Relaxed surfaces of CsTa2Hf4N9 (P-1)

Miller indices refer to the conventional cell with roughly a = 5.6 Å, b = 5.6 Å, c = 10.6 Å, alpha = 74.7°, beta = 90.0°, gamma = 120.1°. A slab's termination, or an adsorbate's site, needn't be the most stable one. Unless it was free, the lattice is the bulk crystal's, which may come from another functional.

A (001) slab (4 Cs, 16 Hf, 36 N and 8 Ta atoms), relaxed in r2SCAN:
64
Lattice="5.5589 0 0 -0.0045 9.6198 0 0 0 36.5789" pbc="T T F"
Cs 2.767 8.035 8.515
N 0.842 1.54 10.938
N 3.735 3.094 10.934
N 0.956 4.848 10.941
N 3.614 6.403 10.927
N 0.97 7.912 10.945
N 3.721 9.613 10.938
Ta 4.624 1.56 11.729
Hf 1.833 3.159 11.777
Hf 4.613 4.769 11.779
Ta 1.845 6.356 11.785
Hf 4.641 7.974 11.862
Hf 1.838 9.592 11.865
N 2.767 1.556 13.234
N 5.543 3.141 13.217
N 2.768 4.799 13.218
N 5.553 6.376 13.242
N 5.547 9.589 13.249
N 2.777 7.954 13.27
Hf 3.698 3.156 14.626
Hf 0.906 4.766 14.638
Ta 0.915 1.566 14.714
Ta 3.692 6.378 14.726
Hf 0.922 7.963 14.682
Hf 3.69 9.579 14.671
N 1.795 0.029 15.55
N 4.702 1.564 15.538
N 1.811 3.108 15.52
N 4.576 4.826 15.525
N 1.92 6.351 15.551
N 4.586 7.914 15.556
Cs 2.768 4.711 18.273
Cs 5.536 9.582 18.306
N 3.606 3.109 21.04
N 0.954 4.643 21.029
N 3.718 6.378 21.023
N 0.825 7.942 21.028
N 0.938 1.564 21.059
N 3.728 9.467 21.054
Ta 1.835 3.107 21.865
Hf 4.614 4.713 21.908
Hf 1.823 6.33 21.897
Ta 4.612 7.915 21.853
Hf 1.839 9.527 21.941
Hf 4.61 1.516 21.953
N 5.541 3.117 23.345
N 2.757 4.703 23.33
N 5.526 6.339 23.309
N 2.75 7.916 23.336
N 2.765 1.532 23.362
N 5.536 9.494 23.361
Hf 0.907 4.7 24.714
Hf 3.663 6.318 24.717
Hf 0.916 1.514 24.802
Ta 3.684 3.113 24.85
Ta 0.9 7.936 24.794
Hf 3.691 9.523 24.8
N 4.574 1.579 25.645
N 1.907 3.133 25.641
N 4.583 4.68 25.641
N 1.775 6.38 25.634
N 1.789 9.444 25.637
N 4.69 7.889 25.652
Cs 5.536 6.258 28.064

A (001) slab (2 Cs, 8 Hf, 18 N and 4 Ta atoms), relaxed in r2SCAN with the first 13 atoms held:
32
Lattice="5.5541 0 0 2.7745 4.8141 0 0 0 33.8353" pbc="T T F"
N 1.962 0.014 12.796
N 4.639 1.545 12.795
N 7.415 3.296 12.802
Cs 0.066 0.022 15.546
N 3.725 0.031 18.296
N 1.046 1.563 18.289
N 3.823 3.314 18.296
Ta 1.945 0.035 19.115
Hf 4.714 1.641 19.18
Hf 1.933 3.231 19.18
N 0.107 0.041 20.601
N 2.846 1.623 20.59
N 5.641 3.239 20.596
N 1.006 1.691 8.233
N 3.665 3.227 8.232
N 6.558 4.764 8.222
Hf 1.896 0.019 9.038
Hf 4.667 1.618 9.038
Ta 1.89 3.233 9.006
N 0.024 0.008 10.513
N 2.826 1.61 10.518
N 5.611 3.239 10.517
Hf 0.974 1.624 11.884
Hf 3.747 3.218 11.885
Ta 3.743 0.012 11.958
Hf 3.793 0.023 21.993
Hf 3.795 3.252 21.993
Ta 1.004 1.631 22.062
N 1.909 0.106 22.906
N 4.778 1.635 22.901
N 1.907 3.161 22.9
Cs 2.876 1.645 25.467
